Relaxed structures from a DFT study of Al on Hf's site in a stack of monoclinic HfO2(010) between W(110) electrodes with 5.6 more O per nm²

They can include metastable forms and reference structures, such as a clean host or a free molecule. Learned potentials proposed many of the starting structures, and made any amorphous part.

A periodic cell (AlHf55O124W75), relaxed in HSE06:
255
Lattice="10.59 0 0 -1.6816 10.0883 0 -0.566 0.2273 30.3975" pbc="T T T"
W 2.515 0.903 0.041
W 5.659 6.855 0.049
W 2.664 3.513 0.075
W 0.235 5.526 0.093
W 3.057 8.836 0.082
W 10.471 0.107 0.157
W 6.394 0.482 2.151
W 9.1 1.153 2.22
W 3.956 2.492 2.238
W 6.654 3.165 2.164
W 9.348 3.833 2.213
W 1.444 4.503 2.244
W 4.176 5.18 2.209
W 6.891 5.86 2.164
W -1.013 6.541 2.212
W 1.684 7.183 2.248
W 4.438 7.879 2.162
W 7.145 8.549 2.187
W -0.732 9.217 2.247
W 1.986 9.872 2.203
W 1.215 1.827 2.275
W 5.161 1.486 4.397
W 7.866 2.154 4.443
W 2.701 3.501 4.443
W 5.428 4.172 4.418
W 2.96 6.188 4.418
W 5.671 6.857 4.43
W 8.379 7.531 4.447
W 3.218 8.891 4.423
W 5.923 9.546 4.437
W 10.314 0.136 4.469
W 2.424 0.809 4.455
W -0.03 2.836 4.455
W 8.134 4.849 4.452
W 0.234 5.516 4.489
W 0.495 8.205 4.46
W 3.92 2.481 6.62
W 6.649 3.176 6.645
W 4.185 5.159 6.642
W 2.037 9.888 6.637
W 6.382 0.454 6.688
W 9.11 1.148 6.71
W 1.212 1.817 6.652
W 9.353 3.839 6.739
W 1.454 4.497 6.674
W 6.913 5.847 6.662
W 1.756 7.209 6.694
W 4.429 7.857 6.679
W 7.159 8.552 6.693
W -0.743 9.196 6.718
W -1.001 6.513 6.761
W 2.422 0.785 8.811
W 5.16 1.567 8.81
W 5.323 4.196 8.781
W 5.597 6.911 8.763
W 0.652 8.254 8.776
W 5.876 9.594 8.811
W 10.357 0.157 8.893
W 7.751 2.145 8.901
W 2.665 3.389 8.893
W 2.925 6.082 8.85
W -0.004 2.856 8.955
W 8.062 4.799 9.002
W 0.394 5.502 8.964
W 8.247 7.49 9.011
W 3.183 8.925 9.068
O -0.465 7.146 10.097
O 4.956 8.305 10.191
O -0.77 4.47 10.278
O 4.704 5.718 10.34
O 8.188 8.961 10.483
O 7.851 0.753 10.565
O -0.241 1.507 10.633
O 7.789 3.369 10.617
O 5.162 0.638 10.659
O 1.805 5.873 10.666
O 7.69 6.209 10.699
O 2 8.475 10.748
O 2.448 0.69 10.832
O 3.036 3.352 10.905
Hf 6.525 2.029 11.566
Hf 1.441 2.211 11.645
Hf 5.963 7.135 11.69
Hf 0.692 7.231 11.823
Hf 9.334 0.098 12.028
Hf 8.403 4.791 12.074
Hf 3.147 4.968 12.07
Hf 2.216 10.073 12.145
O 6.043 8.895 12.647
O 6.653 3.852 12.709
O 1.436 3.95 12.767
O 0.632 8.906 12.894
O -0.715 6.218 12.974
O 4.62 6.304 12.978
O 0.114 1.283 13.143
O 5.352 1.273 13.15
O 7.994 1.316 13.147
O 7.226 6.255 13.224
O 1.963 6.356 13.241
O 2.716 1.344 13.269
O 9.367 3.809 13.532
O 3.317 8.872 13.465
O 8.54 8.924 13.482
O 4.047 3.903 13.577
Hf 4.972 9.958 14.197
Hf 0.479 4.914 14.274
Hf 5.787 4.911 14.26
Hf -0.386 10.012 14.289
Hf 9.316 2.143 14.719
Hf 4.04 2.172 14.715
Hf 3.229 7.233 14.708
Hf 8.492 7.229 14.664
O 5.782 3.206 15.35
O -0.383 8.247 15.338
O 4.991 8.236 15.306
O 0.47 3.191 15.351
O 2.619 0.779 15.739
O 7.915 0.766 15.679
O -0.892 5.818 15.736
O 1.765 5.817 15.717
O 7.061 5.818 15.747
O -0.036 0.76 15.806
O 5.286 0.752 15.761
O 4.422 5.822 15.754
O 7.596 8.247 16.146
O 2.301 8.27 16.129
O 3.126 3.218 16.179
O 8.424 3.225 16.164
Hf 6.723 2.159 16.847
Hf 0.55 7.199 16.836
Hf 1.403 2.168 16.873
Hf 5.881 7.188 16.875
Hf 3.144 4.944 17.29
Hf 8.423 4.994 17.326
Hf 7.619 9.944 17.313
Hf 2.315 9.998 17.264
O 1.406 3.905 17.942
O 6.711 3.907 17.935
O 0.592 8.944 17.907
O 5.868 8.937 17.918
O 0.126 1.261 18.314
O 5.425 1.277 18.294
O 4.581 6.318 18.286
O -0.727 6.356 18.268
O 2.776 1.289 18.37
O 8.071 1.271 18.372
O 1.921 6.34 18.363
O 7.278 6.354 18.528
O 9.355 3.868 18.728
O 3.226 8.937 18.735
O 4.064 3.884 18.751
O 8.534 8.887 18.753
Hf 0.432 4.962 19.425
Hf -0.334 9.97 19.417
Hf 4.954 9.974 19.43
Hf 5.808 4.935 19.463
Hf 3.179 7.213 19.848
Al 8.655 7.372 19.809
Hf 4.055 2.156 19.862
Hf 9.345 2.154 19.872
O 0.449 3.219 20.54
O 5.773 3.162 20.53
O 4.919 8.249 20.518
O -0.374 8.251 20.479
O 2.63 0.749 20.882
O 7.934 0.729 20.894
O 1.706 5.817 20.874
O 4.352 5.829 20.933
O -1.007 5.906 20.855
O 5.278 0.749 20.99
O -0.017 0.761 20.981
O 6.898 5.619 21.057
O 7.637 8.133 21.249
O 3.096 3.201 21.296
O 8.4 3.189 21.316
O 2.258 8.256 21.318
Hf 1.405 2.127 22.008
Hf 6.722 2.128 22.032
Hf 0.513 7.198 21.963
Hf 5.884 7.165 21.953
Hf 3.135 4.935 22.412
Hf 8.413 4.976 22.377
Hf 7.629 9.873 22.407
Hf 2.33 9.964 22.451
O 1.444 3.854 23.091
O 0.586 8.906 23.136
O 5.921 8.874 23.132
O 6.761 3.806 23.184
O -0.724 6.327 23.444
O 0.141 1.212 23.538
O 5.453 1.241 23.547
O 8.096 1.204 23.537
O 2.794 1.267 23.495
O 1.943 6.328 23.483
O 4.598 6.319 23.475
O 7.246 6.314 23.585
O 4.106 3.877 23.841
O 9.37 3.86 23.832
O 3.275 8.899 23.923
O 8.519 8.883 23.973
Hf 0.5 4.933 24.51
Hf 5.826 4.943 24.549
Hf -0.336 9.907 24.586
Hf 4.99 9.911 24.609
Hf 4.006 2.184 25
Hf 9.292 2.182 24.999
Hf 3.262 7.153 25.021
Hf 8.524 7.165 25.103
O 0.39 3.228 25.637
O 5.621 3.331 25.795
O 4.943 8.244 25.847
O 1.847 5.788 25.928
O -0.389 8.265 25.851
O 2.557 0.781 25.966
O 7.832 0.782 26.09
O -0.801 5.778 26.067
O 4.494 5.809 26.147
O 7.133 5.785 26.067
O 5.183 0.914 26.327
O 2.96 3.229 26.352
O 8.225 3.25 26.364
O 2.265 8.319 26.406
O -0.166 0.87 26.463
O 7.486 8.278 26.582
Hf 0.769 7.015 27.136
Hf 6.6 2.325 27.223
Hf 5.963 6.973 27.211
Hf 1.259 2.345 27.253
Hf 2.05 10.01 27.451
Hf 7.411 9.994 27.613
Hf 3.504 4.705 27.704
Hf 8.87 4.753 27.704
O -0.497 3.153 28.302
O 2.421 6.329 28.422
O 2.301 1.034 28.455
O 1.937 3.766 28.508
O -0.24 5.946 28.492
O 7.52 1.018 28.636
O 4.802 3.048 28.612
O 7.683 6.31 28.641
O 7.314 3.686 28.721
O 5.061 5.779 28.709
O 1.042 8.568 28.657
O 5.985 8.347 28.904
O -1.823 9.059 29.011
O 3.434 10.219 29.063
W -0.515 2.991 30.266
W 7.807 7.687 30.27
W -0.132 8.471 30.326
W 5.394 9.832 30.299
W 4.603 1.748 30.366
W 7.471 2.342 30.37
W 4.832 4.376 30.366
W 7.598 5.043 30.367
W 2.378 6.408 30.388

A periodic cell (Hf56O124W75), relaxed in HSE06:
255
Lattice="10.59 0 0 -1.6816 10.0883 0 -0.566 0.2273 30.3975" pbc="T T T"
W 2.948 6.19 0.001
W 5.668 6.869 0.047
W 10.473 0.101 0.149
W 2.52 0.909 0.054
W 2.672 3.519 0.079
W 0.247 5.523 0.102
W 3.057 8.843 0.088
W 6.394 0.485 2.152
W 9.103 1.155 2.223
W 3.96 2.496 2.241
W 6.655 3.168 2.17
W 9.351 3.835 2.218
W 1.448 4.504 2.246
W 4.18 5.185 2.208
W 6.891 5.863 2.169
W -1.01 6.544 2.212
W 4.443 7.884 2.161
W 7.153 8.553 2.188
W 1.989 9.877 2.207
W 1.216 1.829 2.273
W 1.69 7.186 2.253
W -0.728 9.219 2.254
W 5.162 1.487 4.398
W 7.866 2.154 4.441
W 2.702 3.501 4.442
W 5.429 4.174 4.42
W 2.961 6.189 4.418
W 5.673 6.86 4.428
W 8.379 7.532 4.449
W 3.22 8.893 4.423
W 5.924 9.548 4.435
W 10.315 0.136 4.468
W 2.424 0.811 4.457
W -0.028 2.837 4.455
W 8.137 4.851 4.452
W 0.236 5.517 4.491
W 0.496 8.206 4.459
W 3.917 2.482 6.618
W 6.648 3.176 6.644
W 4.185 5.158 6.638
W 2.035 9.886 6.635
W 6.381 0.454 6.684
W 9.11 1.147 6.704
W 1.21 1.816 6.651
W 9.353 3.837 6.735
W 1.453 4.495 6.672
W 6.912 5.847 6.663
W 1.756 7.209 6.691
W 4.426 7.857 6.673
W 7.155 8.549 6.688
W -0.746 9.194 6.717
W -1.001 6.511 6.759
W 2.42 0.781 8.803
W 5.154 1.567 8.804
W 5.324 4.191 8.78
W 2.921 6.08 8.843
W 5.584 6.91 8.759
W 0.648 8.248 8.77
W 5.875 9.59 8.803
W 10.346 0.15 8.883
W 7.761 2.136 8.889
W 2.666 3.387 8.887
W -0.004 2.849 8.953
W 8.057 4.798 8.991
W 0.391 5.496 8.957
W 8.24 7.489 9.009
W 3.177 8.926 9.065
O -0.469 7.141 10.093
O 4.944 8.31 10.187
O -0.77 4.467 10.281
O 4.699 5.721 10.361
O 8.193 8.947 10.495
O 5.152 0.625 10.649
O 7.846 0.748 10.569
O -0.247 1.503 10.633
O 7.789 3.365 10.606
O 1.803 5.867 10.668
O 7.7 6.202 10.695
O 2.439 0.674 10.835
O 1.999 8.466 10.753
O 3.045 3.34 10.906
Hf 6.508 2.032 11.524
Hf 1.442 2.208 11.621
Hf 5.967 7.13 11.656
Hf 0.691 7.224 11.805
Hf 9.332 0.095 12.008
Hf 3.156 4.969 12.045
Hf 8.409 4.783 12.051
Hf 2.209 10.068 12.131
O 6.04 8.893 12.639
O 6.658 3.844 12.695
O 1.439 3.941 12.758
O 0.635 8.891 12.899
O -0.714 6.215 12.981
O 4.622 6.303 12.978
O 0.117 1.276 13.139
O 5.354 1.267 13.138
O 8.001 1.311 13.15
O 1.961 6.345 13.236
O 7.229 6.252 13.202
O 2.715 1.332 13.273
O 9.37 3.806 13.529
O 3.313 8.868 13.456
O 8.54 8.919 13.484
O 4.046 3.897 13.568
Hf 0.488 4.902 14.249
Hf 5.79 4.901 14.22
Hf 4.977 9.95 14.155
Hf -0.381 9.998 14.273
Hf 8.494 7.217 14.636
Hf 9.325 2.122 14.679
Hf 4.042 2.164 14.696
Hf 3.226 7.228 14.682
O 0.472 3.181 15.344
O 5.785 3.197 15.335
O -0.383 8.235 15.342
O 4.983 8.236 15.281
O 7.913 0.745 15.674
O 2.616 0.762 15.744
O -0.89 5.804 15.736
O 1.765 5.805 15.714
O 4.42 5.821 15.746
O 7.063 5.801 15.703
O 5.278 0.744 15.762
O -0.038 0.751 15.797
O 8.424 3.187 16.148
O 7.589 8.237 16.135
O 2.296 8.254 16.13
O 3.129 3.204 16.174
Hf 6.701 2.13 16.82
Hf 0.553 7.188 16.824
Hf 5.866 7.181 16.817
Hf 1.402 2.149 16.853
Hf 8.43 4.927 17.249
Hf 3.14 4.941 17.261
Hf 2.307 9.984 17.26
Hf 7.594 9.96 17.27
O 1.414 3.889 17.926
O 6.705 3.874 17.915
O 0.578 8.924 17.923
O 5.861 8.921 17.911
O 0.121 1.259 18.309
O 5.417 1.269 18.292
O -0.727 6.308 18.276
O 4.575 6.312 18.28
O 2.77 1.274 18.377
O 8.063 1.261 18.367
O 1.927 6.328 18.36
O 7.22 6.315 18.364
O 4.059 3.886 18.747
O 9.347 3.874 18.737
O 3.225 8.929 18.745
O 8.508 8.921 18.754
Hf 0.486 4.923 19.419
Hf 5.791 4.921 19.418
Hf -0.338 9.968 19.428
Hf 4.955 9.974 19.424
Hf 3.209 7.2 19.849
Hf 4.049 2.15 19.858
Hf 9.344 2.149 19.866
Hf 8.5 7.193 19.861
O 0.478 3.188 20.51
O 5.778 3.195 20.525
O -0.354 8.235 20.514
O 4.95 8.247 20.519
O 2.627 0.746 20.882
O 7.92 0.753 20.901
O 1.777 5.813 20.857
O 7.07 5.82 20.882
O -0.026 0.762 21.001
O 5.276 0.766 20.981
O -0.866 5.803 20.956
O 4.432 5.817 20.958
O 3.11 3.194 21.305
O 8.411 3.198 21.325
O 2.297 8.251 21.333
O 7.602 8.249 21.364
Hf 1.408 2.127 22.023
Hf 6.705 2.139 22.03
Hf 0.577 7.182 22.006
Hf 5.873 7.208 22.022
Hf 3.149 4.931 22.415
Hf 8.442 4.938 22.447
Hf 2.332 9.972 22.462
Hf 7.605 9.974 22.492
O 1.426 3.872 23.075
O 6.724 3.873 23.117
O 0.59 8.909 23.141
O 5.879 8.923 23.165
O 2.782 1.275 23.495
O 5.435 1.26 23.531
O -0.717 6.337 23.475
O 1.955 6.328 23.482
O 4.597 6.341 23.489
O 0.13 1.233 23.557
O 8.066 1.266 23.574
O 7.244 6.326 23.553
O 4.091 3.892 23.857
O 9.355 3.862 23.875
O 3.252 8.918 23.946
O 8.501 8.912 24.001
Hf 0.505 4.934 24.544
Hf 5.814 4.956 24.571
Hf -0.335 9.91 24.604
Hf 4.949 9.949 24.667
Hf 3.991 2.192 25.017
Hf 3.26 7.169 25.048
Hf 9.285 2.173 25.078
Hf 8.524 7.185 25.126
O 0.392 3.229 25.654
O 5.635 3.318 25.767
O 1.845 5.801 25.927
O -0.389 8.272 25.852
O 4.932 8.256 25.856
O 2.561 0.779 25.966
O 7.126 5.801 26.043
O 7.837 0.788 26.113
O -0.802 5.786 26.08
O 4.496 5.811 26.15
O 5.187 0.908 26.308
O 2.957 3.232 26.365
O 8.21 3.269 26.382
O 2.262 8.326 26.413
O -0.179 0.876 26.492
O 7.492 8.279 26.595
Hf 0.773 7.021 27.159
Hf 5.966 6.984 27.229
Hf 1.246 2.345 27.295
Hf 6.581 2.348 27.262
Hf 2.05 10.015 27.471
Hf 3.506 4.709 27.727
Hf 8.873 4.762 27.731
Hf 7.394 9.987 27.671
O -0.501 3.161 28.305
O 2.426 6.34 28.419
O 2.311 1.041 28.454
O 1.929 3.785 28.512
O -0.23 5.944 28.5
O 7.499 1.036 28.643
O 4.816 3.047 28.581
O 7.68 6.323 28.644
O 7.314 3.704 28.727
O 5.067 5.785 28.712
O 1.038 8.575 28.65
O 5.94 8.381 28.859
O -1.804 9.042 29.022
O 3.429 10.228 29.064
W -0.515 2.99 30.276
W 7.829 7.686 30.297
W -0.125 8.475 30.338
W 5.406 9.838 30.302
W 4.604 1.761 30.368
W 7.46 2.352 30.392
W 4.837 4.384 30.371
W 7.6 5.045 30.38
